Relaxed surfaces of Mn2FePb3 (Cmmm)

Miller indices refer to the conventional cell with roughly a = 5.7 Å, b = 9.8 Å, c = 4.8 Å. A slab's termination, or an adsorbate's site, needn't be the most stable one. Unless it was free, the lattice is the bulk crystal's, which may come from another functional.

A (001) slab (6 Fe, 12 Mn and 18 Pb atoms, net moment 61.2 μB), relaxed in r2SCAN:
36
Lattice="5.7917 0 0 0 9.5676 0 0 0 28.8625" pbc="T T F"
Pb 2.896 6.222 7.282
Pb 0 8.129 7.282
Mn 1.448 2.392 9.388
Mn 4.344 2.392 9.388
Pb 0 4.799 9.424
Pb 2.896 9.552 9.424
Fe 0 0.008 9.639
Fe 2.896 4.775 9.639
Mn 1.448 7.176 9.698
Mn 4.344 7.176 9.698
Pb 0 1.623 11.946
Pb 2.896 3.161 11.946
Pb 2.896 6.368 12.087
Pb 0 7.983 12.087
Fe 0 0 14.431
Pb 2.896 0 14.431
Mn 1.448 2.392 14.359
Mn 4.344 2.392 14.359
Pb 0 4.784 14.431
Fe 2.896 4.784 14.431
Mn 1.448 7.176 14.503
Mn 4.344 7.176 14.503
Pb 0 1.585 16.776
Pb 2.896 3.199 16.776
Pb 2.896 6.407 16.917
Pb 0 7.945 16.917
Mn 1.448 2.392 19.164
Mn 4.344 2.392 19.164
Fe 2.896 4.792 19.224
Fe 0 9.559 19.224
Pb 2.896 0.015 19.438
Pb 0 4.768 19.438
Mn 1.448 7.176 19.474
Mn 4.344 7.176 19.474
Pb 0 1.439 21.58
Pb 2.896 3.345 21.58

A (110) slab (6 Fe, 12 Mn and 18 Pb atoms, net moment 60.6 μB), relaxed in r2SCAN:
36
Lattice="5.592 0 0 0 9.6283 0 0 0 29.2838" pbc="T T F"
Pb 1.523 0 7.198
Mn 4.364 0 7.43
Pb 4.252 2.519 8.572
Pb 4.252 7.11 8.572
Fe 0.015 0 9.729
Mn 2.829 0 9.696
Mn 2.852 4.814 9.678
Fe 0 4.814 9.832
Pb 1.355 2.406 10.388
Pb 1.355 7.222 10.388
Mn 1.309 0 12.163
Pb 4.1 0 12.168
Mn 1.298 4.814 12.18
Pb 4.079 4.814 12.224
Pb 1.228 2.415 13.779
Pb 1.228 7.213 13.779
Fe 2.591 0 14.616
Mn 5.391 0 14.616
Fe 2.595 4.814 14.668
Mn 5.386 4.814 14.667
Pb 3.958 2.399 15.505
Pb 3.958 7.229 15.505
Pb 1.106 0 17.06
Mn 3.887 0 17.104
Pb 1.085 4.814 17.116
Mn 3.877 4.814 17.121
Pb 3.831 2.408 18.896
Pb 3.831 7.22 18.896
Fe 5.186 0 19.451
Mn 2.334 0 19.606
Mn 2.357 4.814 19.587
Fe 5.171 4.814 19.555
Pb 0.934 2.296 20.712
Pb 0.934 7.333 20.712
Mn 0.822 4.814 21.853
Pb 3.663 4.814 22.086

A (010) slab (6 Fe, 12 Mn and 18 Pb atoms, net moment 60.6 μB), relaxed in r2SCAN:
36
Lattice="5.7917 0 0 0 9.6283 0 0 0 28.7714" pbc="T T F"
Pb 2.896 0 7.154
Fe 0 0 7.52
Pb 0 2.492 8.513
Pb 0 7.136 8.513
Mn 1.457 0 9.625
Mn 4.334 0 9.625
Mn 1.432 4.814 9.684
Mn 4.36 4.814 9.684
Pb 2.896 2.394 10.268
Pb 2.896 7.234 10.268
Pb 0 0 11.989
Fe 2.896 0 12.026
Fe 2.896 4.814 12.028
Pb 0 4.814 12.06
Pb 2.896 2.411 13.528
Pb 2.896 7.218 13.528
Mn 1.44 0 14.357
Mn 4.352 0 14.357
Mn 1.456 4.814 14.414
Mn 4.336 4.814 14.414
Pb 0 2.404 15.244
Pb 0 7.225 15.244
Fe 0 0 16.744
Pb 2.896 0 16.711
Fe 0 4.814 16.745
Pb 2.896 4.814 16.782
Pb 0 2.42 18.503
Pb 0 7.208 18.503
Mn 1.464 0 19.088
Mn 4.328 0 19.088
Mn 1.438 4.814 19.147
Mn 4.353 4.814 19.147
Pb 2.896 2.322 20.259
Pb 2.896 7.307 20.259
Fe 2.896 4.814 21.251
Pb 0 4.814 21.617

A (041) slab (5 Fe, 10 Mn and 15 Pb atoms, net moment 51.4 μB), relaxed in r2SCAN:
30
Lattice="5.7917 0 0 -2.8958 10.7512 0 0 0 23.7081" pbc="T T F"
Pb 2.894 9.254 7.156
Pb 0 6.483 7.488
Pb 2.897 3.686 7.586
Mn 1.405 1.054 7.695
Mn 4.386 1.055 7.694
Fe 2.896 6.432 7.786
Pb 0 2.999 9.237
Mn -1.443 5.396 9.714
Mn 1.444 5.396 9.714
Pb 0 10.684 9.697
Fe 0 0.002 9.751
Pb 2.897 7.925 10.065
Pb -0.001 7.135 11.558
Fe 0 4.311 11.854
Pb 2.896 4.311 11.854
Mn -1.448 9.687 11.854
Mn 1.448 9.687 11.854
Pb 0.001 1.488 12.15
Pb 2.895 0.698 13.644
Mn 1.443 3.227 13.994
Mn 4.348 3.227 13.994
Fe 0 8.621 13.957
Pb 2.896 8.69 14.011
Pb 0 5.624 14.471
Fe 2.896 2.191 15.922
Mn -1.405 7.568 16.013
Mn 1.406 7.568 16.014
Pb 2.895 4.937 16.122
Pb 0 2.14 16.22
Pb 0.001 10.12 16.552
